Relaxed surfaces of Sr2Bi4Ti5O18 (Aea2)

Miller indices refer to the conventional cell with roughly a = 5.5 Å, b = 48.6 Å, c = 5.5 Å. A slab's termination, or an adsorbate's site, needn't be the most stable one. Unless it was free, the lattice is the bulk crystal's, which may come from another functional.

A (010) slab (8 Bi, 36 O, 4 Sr and 10 Ti atoms), relaxed in r2SCAN with the first 32 atoms held:
58
Lattice="5.4844 0 0 0 5.5222 0 0 0 37.8772" pbc="T T F"
Bi 2.603 2.305 12.708
Bi 0.14 5.067 12.708
O 1.294 1.116 13.977
O 4.037 1.116 13.967
O 1.448 3.877 13.977
O 4.19 3.877 13.967
Bi 5.345 2.305 15.236
Bi 2.882 5.067 15.236
O 5.164 0.071 16.274
O 3.062 2.832 16.274
Ti 2.735 2.748 18.006
Ti 0.008 5.509 18.006
O 1.175 1.679 18.145
O 1.567 4.44 18.145
O 4.024 1.416 18.564
O 4.202 4.178 18.564
Bi 0.011 2.468 19.991
Bi 2.731 5.229 19.991
O 0.312 0.264 20.245
O 2.43 3.025 20.245
O 4.263 1.7 21.988
O 3.963 4.461 21.988
Ti 0.005 0 22.185
Ti 2.738 2.761 22.185
O 1.484 1.441 22.379
O 1.258 4.202 22.379
Sr 2.728 0.024 24.132
O 5.268 0.151 24.127
Sr 0.014 2.785 24.132
O 2.958 2.912 24.127
O 1.377 1.503 25.935
O 1.365 4.264 25.935
O 3.246 0.294 7.789
O 4.98 3.055 7.789
Bi 2.878 2.438 7.985
Bi 5.349 5.199 7.985
O 1.148 1.28 9.389
O 1.594 4.041 9.389
O 3.761 1.87 9.87
Ti 0.026 2.723 9.925
O 4.466 4.631 9.87
Ti 2.716 5.484 9.925
O 2.424 0.061 11.658
O 0.318 2.822 11.658
Ti 5.476 0.022 26.06
Ti 2.751 2.783 26.06
O 4.121 1.523 26.215
O 4.106 4.284 26.215
O 0.157 0.129 28.037
O 2.585 2.89 28.037
Sr 2.763 0.062 28.154
Sr 5.463 2.823 28.154
Ti 0.032 0.024 29.882
O 4.085 1.53 29.889
Ti 2.711 2.785 29.882
O 4.141 4.291 29.889
O 1.348 1.567 30.062
O 1.394 4.329 30.062

A (010) slab (8 Bi, 36 O, 4 Sr and 10 Ti atoms), relaxed in r2SCAN:
58
Lattice="5.4844 0 0 0 5.5222 0 0 0 39.6305" pbc="T T F"
O 3.789 1.28 7.694
O 4.438 4.041 7.694
Bi 5.066 2.421 8.782
Bi 3.161 5.182 8.782
O 4.894 0.02 10.094
O 3.333 2.781 10.094
Ti 2.747 2.732 11.773
Ti 5.48 5.493 11.773
O 1.183 1.662 11.856
O 1.56 4.423 11.856
O 4.011 1.391 12.389
O 4.216 4.152 12.389
Bi 0.011 2.466 13.739
Bi 2.731 5.228 13.739
O 0.318 0.238 13.974
O 2.424 2.999 13.974
O 4.262 1.678 15.72
O 3.965 4.439 15.72
Ti 2.736 2.741 15.914
Ti 0.007 5.502 15.914
O 1.483 1.419 16.112
O 1.259 4.18 16.112
Sr 2.729 0.003 17.865
O 5.268 0.128 17.859
Sr 0.013 2.764 17.865
O 2.958 2.889 17.859
O 1.377 1.482 19.668
O 1.366 4.243 19.668
Ti 0 0.007 19.815
Ti 2.742 2.769 19.815
O 4.108 1.482 19.962
O 4.119 4.243 19.962
Sr 2.755 0.003 21.765
O 0.216 0.128 21.772
Sr 5.471 2.764 21.765
O 2.526 2.889 21.772
O 4.001 1.419 23.518
O 4.225 4.18 23.518
Ti 2.749 2.741 23.717
Ti 5.478 5.502 23.717
O 1.223 1.678 23.911
O 1.52 4.439 23.911
O 5.166 0.238 25.656
O 3.06 2.999 25.656
Bi 5.473 2.466 25.891
Bi 2.753 5.228 25.891
O 1.474 1.391 27.242
O 1.269 4.152 27.242
O 4.302 1.662 27.774
O 3.925 4.423 27.774
Ti 2.737 2.732 27.857
Ti 0.005 5.493 27.857
O 0.591 0.02 29.536
O 2.152 2.781 29.536
Bi 0.419 2.421 30.848
Bi 2.324 5.182 30.848
O 1.695 1.28 31.937
O 1.047 4.041 31.937

A (111) slab (24 Bi, 108 O, 12 Sr and 30 Ti atoms), relaxed in r2SCAN with the first 68 atoms held:
174
Lattice="7.7829 0 0 -1.9591 24.2984 0 0 0 28.0848" pbc="T T F"
O 3.961 0.001 11.867
O 0.069 0.296 11.891
Sr 1.94 2.098 11.972
Sr 5.851 2.1 11.952
Bi 1.716 6.244 12.078
Bi 5.623 6.245 12.062
O -0.05 3.838 12.207
O 4.21 4.228 12.235
Bi 1.707 11.001 12.238
Bi 5.402 10.985 12.436
O 3.841 7.644 12.479
O 0.336 8.062 12.495
O -0.147 12.241 12.518
O 3.636 12.243 12.627
O 6.1 14.536 12.766
Ti 1.929 16.248 13.067
Ti 5.809 16.248 13.078
O 0.075 16.807 13.088
O 1.757 14.499 13.219
O 2.339 18.482 13.226
O 3.952 16.359 13.44
Ti 1.936 20.413 13.413
Ti 5.82 20.413 13.419
O 4 20.61 13.394
O -1.7 22.353 13.525
Ti 0.022 -0.002 13.75
Ti 3.913 -0.002 13.75
O 5.792 18.447 13.667
O 0.107 20.191 13.73
O 2.037 0.141 13.822
O 4.151 1.953 13.838
O 1.887 22.328 13.83
O 3.969 24.145 13.798
O 2.068 3.695 13.987
Ti 0.003 3.885 14.037
Ti 3.888 3.885 14.043
O -0.045 1.929 14.143
O 0.407 5.822 14.161
O 5.925 7.498 14.292
O 4.167 9.791 14.337
O 5.958 4.055 14.386
Ti -0.004 8.052 14.361
Ti 3.877 8.051 14.371
Bi -0.225 13.365 14.38
O 5.703 12.096 14.458
O 3.859 5.786 14.602
O 1.704 12.077 14.566
Bi 3.47 13.349 14.578
O 2.019 7.884 14.712
O -0.175 9.755 14.79
Bi -0.216 18.086 14.982
Bi 3.691 18.087 14.966
O 6.187 16.225 15.103
O 1.908 16.641 15.154
O 2.278 20.052 15.458
O 5.8 20.441 15.493
Sr 0.007 22.196 15.538
Sr 3.919 22.198 15.518
O -1.863 23.988 15.746
Sr 1.986 1.788 15.831
O 2.028 24.283 15.77
Sr 5.858 1.786 15.851
Bi 1.759 5.934 15.941
Bi 5.634 5.933 15.957
O 3.868 3.526 16.086
O 0.345 3.916 16.113
Bi 5.626 10.689 16.117
Bi 1.537 10.673 16.315
O 2.003 21.317 7.502
O 5.843 21.39 7.538
Sr 0.043 22.957 7.795
Sr 3.913 23.003 7.821
O 0.062 0.476 7.905
O 3.932 0.578 7.924
Sr 1.982 2.513 8.222
Sr 5.877 2.572 8.207
O 0.099 4.139 8.286
O 3.876 4.053 8.284
O 2.234 14.867 9.05
O 3.94 17.093 9.225
Ti 1.978 20.846 9.167
Ti 5.862 20.845 9.181
O 5.712 14.883 9.435
Ti 1.957 16.538 9.435
O 0.031 16.826 9.389
Ti 5.826 16.638 9.507
O 5.954 18.843 9.45
O 0.04 20.802 9.494
O 1.934 18.819 9.557
O 3.928 20.666 9.578
O 2.094 22.69 9.689
Ti 0.049 0.401 9.765
Ti 3.922 0.41 9.78
O 5.776 22.674 9.831
O 1.999 0.192 9.852
O 5.893 0.45 9.865
O 0.22 2.256 10.042
Ti 0.005 4.295 10.032
Ti 3.924 4.357 10.013
O 3.801 2.244 10.213
O 5.901 4.048 10.176
O 4.21 6.236 10.36
O 1.983 7.887 10.437
O 2.016 4.401 10.455
O 0.197 10.075 10.642
O 1.836 12.433 10.646
O -0.073 6.167 10.734
Ti 3.787 8.267 10.688
Ti -0.045 8.384 10.684
O 5.456 12.425 10.722
Bi 3.414 13.764 10.714
Bi 3.858 18.747 10.728
O 5.87 8.223 10.763
Bi -0.666 13.674 10.778
Bi -0.04 18.858 10.791
O 3.721 9.984 11.048
O 2.193 16.437 11.234
O 5.747 16.874 11.31
O 6.09 20.439 11.601
O 1.85 20.688 11.62
Sr 0.013 22.532 11.567
Sr 3.892 22.51 11.59
O 0.014 7.251 16.363
O 4.152 7.617 16.391
O 3.728 11.883 16.426
O -0.249 11.919 16.582
O 2.208 14.138 16.642
O 5.411 14.062 16.856
Ti 5.786 15.768 16.96
Ti 1.959 15.873 16.98
O 3.996 16.626 16.965
O 0.057 16.249 17.154
Ti 1.955 20.212 17.24
O 0.103 20.329 17.204
Ti 5.941 20.289 17.3
O 2.209 22.059 17.456
O 3.992 19.764 17.646
Ti 1.934 23.98 17.551
Ti 5.819 23.977 17.551
O 5.785 22.055 17.749
O 0.119 23.883 17.672
O 4.013 24.128 17.687
O 0.249 1.656 17.753
Ti 0.033 3.476 17.849
O 5.955 3.462 17.829
Ti 4.035 3.391 17.884
O 3.894 1.603 18.055
O 1.797 18.478 18.096
O 6.19 18.529 18.116
O 5.92 7.198 18.23
O 0.323 9.481 18.186
Bi 3.646 13.154 18.172
O 2.06 7.099 18.35
Ti 0.071 7.736 18.328
Ti 3.97 7.796 18.331
O 1.738 11.82 18.348
O 2.065 3.769 18.358
O 3.943 9.58 18.398
O 5.573 11.834 18.535
Bi -0.312 12.928 18.525
Bi 3.854 17.845 18.744
O 2.229 15.958 18.764
O 5.92 15.964 18.814
O -0.021 5.118 18.937
O 4.156 5.125 18.89
Bi -0.087 17.304 19.007
Bi 2.072 5.411 19.713
Bi 1.526 10.443 20.008
Bi 5.931 6.072 20.077
O -0.11 7.531 20.125
O 4.261 7.558 20.147
Bi 5.136 10.401 20.051
O -0.132 11.685 20.29
O 3.46 11.503 20.487

A (131) slab (24 Bi, 108 O, 12 Sr and 30 Ti atoms), relaxed in r2SCAN with the first 64 atoms held:
174
Lattice="7.7829 0 0 1.9057 24.9138 0 0 0 26.8571" pbc="T T F"
O 7.631 5.487 11.483
O 7.529 15.927 11.483
O 1.961 7.256 11.604
O 3.529 15.912 11.591
Ti 3.781 7.435 11.689
Ti 7.679 7.437 11.682
O 6.036 24.097 11.82
O 9.558 24.475 11.916
O 5.851 7.55 12.054
O 8.083 9.33 12.106
O 5.993 18.155 12.085
Sr 1.86 1.288 12.233
Sr 5.771 1.293 12.214
O 3.752 9.227 12.536
O 5.819 10.965 12.497
O 1.65 18.049 12.527
Ti 1.822 19.8 12.649
O 7.772 3.026 12.717
Ti 3.77 11.5 12.661
Ti 7.672 11.503 12.651
Ti 5.703 19.797 12.66
O 3.881 3.313 12.787
O 7.751 20.348 12.757
O 4.06 13.224 12.898
O 1.912 11.281 12.971
O 3.845 19.851 13.035
Sr 1.879 5.086 13.128
Sr 5.751 5.081 13.147
O 2.233 21.982 13.154
O 7.501 13.117 13.34
O 5.597 15.481 13.377
O 1.597 15.446 13.48
Bi 7.451 16.747 13.498
O 5.685 21.878 13.584
Ti 1.829 23.861 13.639
Ti 5.714 23.859 13.645
O 3.761 6.763 13.651
O 8.022 7.144 13.738
Bi 3.363 16.701 13.69
O 3.894 24.057 13.651
Bi 1.652 9.164 13.882
Bi 5.528 9.16 13.898
O 7.784 23.591 13.918
O 4.071 0.845 14.052
O 7.657 0.773 14.35
O 7.652 10.48 14.512
O 1.957 2.572 14.601
Ti 3.833 2.73 14.577
Ti 7.725 2.73 14.577
O 4.148 10.891 14.593
O 5.848 2.86 14.67
O 6.08 19.46 14.657
Bi 5.519 13.834 14.797
O 1.802 19.863 14.771
Bi 3.584 21.321 14.811
Bi 7.46 21.317 14.826
O 7.962 4.647 14.968
Bi 1.431 13.787 14.989
O 3.766 4.576 15.266
O 3.664 15.016 15.266
O 5.879 6.345 15.387
O 7.448 15 15.374
Ti 3.815 6.525 15.465
Ti 7.699 6.524 15.472
O 6.053 8.112 7.602
O 3.835 6.565 7.679
O 1.802 8.318 7.805
O 7.786 0.642 8.005
Ti 3.706 8.256 7.982
O 3.824 0.724 8.066
Ti 7.695 8.481 8.142
O 4.115 10.246 8.276
O 2.196 19.089 8.444
Sr 1.908 2.221 8.506
Sr 5.807 2.172 8.481
O 1.831 11.918 8.672
O 7.593 10.177 8.755
O 3.871 3.879 8.905
O 7.765 4.205 8.928
O 5.562 19.043 8.867
Ti 3.651 12.28 8.991
O 3.841 21.289 9.011
O 5.776 12.153 9.133
Ti 7.683 12.434 9.079
Ti 1.841 20.661 9.098
O 7.724 20.873 9.118
Sr 5.698 5.84 9.188
O 7.804 14.105 9.21
Ti 5.688 20.777 9.188
Sr 1.992 5.846 9.346
O 5.97 22.892 9.432
O 3.631 13.92 9.482
O 1.742 16.506 9.616
Ti 5.767 24.816 9.601
Ti 9.638 24.867 9.6
O 7.684 7.564 9.722
O 5.356 16.456 9.729
O 1.794 22.85 9.662
O 3.953 8.099 9.838
Bi 5.489 10.101 9.945
O 7.733 24.905 9.884
Bi 7.006 17.693 10.021
Bi 3.334 17.801 9.953
O 3.834 24.625 9.969
Bi 1.67 10.119 10.237
O 0.137 1.785 10.313
O 3.741 1.685 10.545
Ti 3.857 3.579 10.725
Ti 7.736 3.652 10.732
O 3.619 11.388 10.684
O 5.821 3.501 10.763
O 1.937 3.786 10.838
O 8.106 11.804 10.804
Bi 1.62 14.86 10.935
O 2.121 20.294 10.857
Bi 3.648 22.565 10.866
Bi 7.589 22.603 10.903
O 5.666 20.745 11.013
O 4.054 5.628 11.085
Bi 5.329 14.771 11.162
O 2.113 23.073 15.607
O 2.019 6.863 15.774
O 4.411 8.483 15.782
O 2.027 17.179 15.771
O 5.657 23.498 15.757
Sr 1.96 0.369 15.999
Sr 5.753 0.391 16.019
O 2.012 9.894 16.121
O 5.542 17.02 16.075
O 7.547 8.451 16.283
Ti 5.722 18.691 16.422
O 3.872 2.036 16.528
Ti 3.811 10.501 16.466
Ti 7.583 10.511 16.51
Ti 1.862 18.781 16.467
O 3.894 19.566 16.501
O 7.776 2.4 16.622
O 8.138 12.328 16.568
O 7.706 19.195 16.746
O 5.784 10.624 16.811
Sr 5.779 4.369 17.05
Sr 1.918 4.332 17.143
O 3.504 12.18 17.137
O 5.457 14.433 17.149
O 1.623 14.608 17.171
O 7.782 5.904 17.291
O 4.159 6.376 17.418
Bi 3.519 15.766 17.352
Ti 1.785 22.925 17.387
O 7.761 23.194 17.366
Bi 7.346 15.557 17.494
Ti 5.761 23.137 17.568
Bi 5.399 8.079 17.681
Bi 1.605 8.356 17.651
O 3.856 22.447 17.68
O 2.121 24.774 17.8
O 9.39 21.155 18.003
O 3.695 9.407 18.087
Ti 7.8 1.602 18.248
O 8.258 10.211 18.223
O 2.191 18.545 18.218
O 5.551 24.775 18.227
O 5.677 18.764 18.305
Ti 3.958 1.967 18.369
Bi 1.377 12.719 18.417
O 6.112 21.377 18.353
Bi 3.848 20.36 18.527
O 5.901 1.82 18.555
O 3.89 3.659 18.639
Bi 5.078 12.897 18.586
O 1.686 2.095 18.697
Bi 7.602 19.925 18.759
O 7.373 13.897 18.872
O 3.561 14.222 19.048

A (151) slab (24 Bi, 108 O, 12 Sr and 30 Ti atoms), relaxed in r2SCAN with the first 67 atoms held:
174
Lattice="7.7829 0 0 -2.0125 26.1011 0 0 0 26.2963" pbc="T T F"
O 3.919 23.629 11.179
Sr 1.933 3.983 11.326
Sr 5.804 3.976 11.345
O 3.806 8.166 11.341
O -0.201 14.949 11.27
O 2.215 19.435 11.311
O 3.583 14.917 11.374
O 5.72 19.816 11.483
O 5.872 9.892 11.554
O 2.112 25.754 11.625
Bi 3.595 21.247 11.748
Bi -0.28 21.253 11.733
Ti -0.057 10.401 11.784
Ti 3.824 10.397 11.794
O 5.698 25.64 11.91
O 3.815 5.567 12.087
O 1.966 10.136 12.069
O 0.292 5.931 12.228
O 6.046 17.066 12.189
O 4.114 12.068 12.278
O 2.01 1.283 12.419
Ti -0.005 1.442 12.418
Ti 3.887 1.442 12.418
O 5.902 1.557 12.529
O 1.704 16.896 12.61
Bi 1.705 7.909 12.664
Bi 5.581 7.903 12.678
O -0.229 11.899 12.7
O -1.694 22.983 12.787
O 1.829 23.344 12.937
Ti 1.875 18.611 12.985
Ti 5.756 18.607 12.995
O 0.233 3.283 13.083
O 5.65 14.233 13.079
O 1.65 14.183 13.176
O 0.021 19.138 13.171
O 3.819 3.168 13.368
Bi -0.278 15.468 13.382
O 3.898 18.606 13.374
O -0.077 9.12 13.477
Sr -0.053 25.014 13.483
Sr 3.819 25.006 13.501
O 4.201 9.514 13.617
Bi 3.416 15.394 13.566
O 5.933 4.901 13.743
Ti 3.868 5.069 13.847
O 2.286 20.697 13.8
Ti -0.03 5.066 13.854
O 3.961 0.554 14.232
O 2.04 5.126 14.231
Bi 5.572 12.397 14.245
O 5.738 20.532 14.211
O 0.069 0.829 14.342
Bi 1.484 12.323 14.429
O 4.272 6.881 14.541
Ti 1.882 22.486 14.553
Ti 5.767 22.483 14.559
O 3.947 22.678 14.594
O 0.054 22.178 14.79
Sr 5.851 2.533 14.937
O 3.718 13.498 14.881
O 6.133 17.984 14.922
Sr 1.94 2.525 14.956
O -0.059 6.716 14.952
O -0.282 13.467 14.985
O 1.855 18.366 15.094
O 2.007 8.442 15.165
O 3.108 10.626 7.242
O 0.421 10.035 7.72
O 6.073 20.97 7.773
Sr 5.874 5.464 7.938
O 0.088 1.184 8.077
O 5.786 11.704 8.097
O 1.463 21.433 8.073
O 3.862 1.13 8.328
O 0.717 13.162 8.338
Bi -0.523 22.576 8.273
Bi 3.25 22.555 8.334
Ti -0.174 11.64 8.384
Ti 4.02 11.647 8.422
O 5.877 3.042 8.495
O -0.286 7.186 8.465
Bi 2.195 9.158 8.479
O 4.349 7.463 8.592
O 2.193 18.468 8.728
Ti 0.025 2.729 8.849
Ti 3.866 2.786 8.911
O 1.979 3.06 8.861
O 5.451 18.331 9.063
O 2.232 24.215 9.142
O 3.59 13.238 9.162
O 5.694 24.559 9.236
Bi 6.18 8.706 9.311
Sr 5.862 0.232 9.418
O 1.768 15.714 9.415
Ti 1.752 19.941 9.449
Ti 5.751 19.99 9.358
Sr 1.895 0.269 9.547
O 4.17 4.824 9.48
O 3.829 20.775 9.508
O 5.412 15.642 9.581
O -0.159 4.727 9.669
O 3.619 10.484 9.823
O -0.085 19.902 9.816
Bi 3.413 16.844 10.004
O 2.028 6.43 10.104
O 0.061 11.233 10.114
Bi -0.676 16.756 10.09
O -1.474 22.142 10.146
Ti 0.178 6.47 10.165
Ti 3.869 6.541 10.178
Bi 1.671 13.754 10.249
O -0.03 2.049 10.561
O 5.945 6.809 10.552
O 3.972 2.354 10.698
O 1.791 21.964 10.673
O 0.312 8.437 10.787
Bi 5.326 13.772 10.827
O 0.039 24.175 10.93
Ti 1.847 23.969 11.04
Ti 5.744 24.017 10.959
O -1.766 24.224 15.233
Bi -0.231 19.859 15.333
Ti 3.89 8.884 15.434
Bi 3.727 19.637 15.43
O 1.77 24.144 15.439
Ti -0.092 8.933 15.46
O 0.002 4.011 15.59
O 5.865 8.823 15.674
O 0.327 10.686 15.854
O 3.872 25.929 15.956
O 1.961 0.052 16.131
O 4.404 4.532 16.126
Ti 1.823 26.012 16.148
O 2.09 15.653 16.209
Ti 7.751 0.005 16.262
O 3.713 10.497 16.273
Bi 5.603 6.411 16.417
Bi 1.71 6.709 16.453
O 2.109 21.595 16.537
O 5.64 15.523 16.563
Ti 5.802 17.29 16.591
O 3.954 17.67 16.6
O 4.075 1.807 16.674
O 5.559 12.723 16.707
O 1.719 12.842 16.67
Ti 1.779 17.354 16.652
O 5.824 21.946 16.67
O 3.796 7.665 16.979
Bi 3.615 14.007 17.032
O -0.003 17.307 16.986
Sr 3.842 23.58 17.036
O 7.377 1.802 17.139
O 0.39 8.246 17.151
Bi -0.347 13.856 17.151
Sr -0.076 23.703 17.18
Ti 0.124 3.631 17.35
O 5.929 19.312 17.367
Ti 3.797 3.39 17.554
O 1.968 3.661 17.629
Bi 1.456 10.945 17.755
O 1.979 19.099 17.78
O 5.652 25.133 17.794
O 2.052 25.238 17.82
Bi 5.149 10.978 17.867
O 6.967 4.906 18.022
Ti 1.956 20.793 18.132
Ti 5.827 20.896 18.098
O -0.259 12.035 18.382
O 3.558 12.113 18.532
O 0.092 21.286 18.516
Sr 5.638 0.869 18.572
O 3.974 21.204 18.593
O 4.654 3.044 18.994
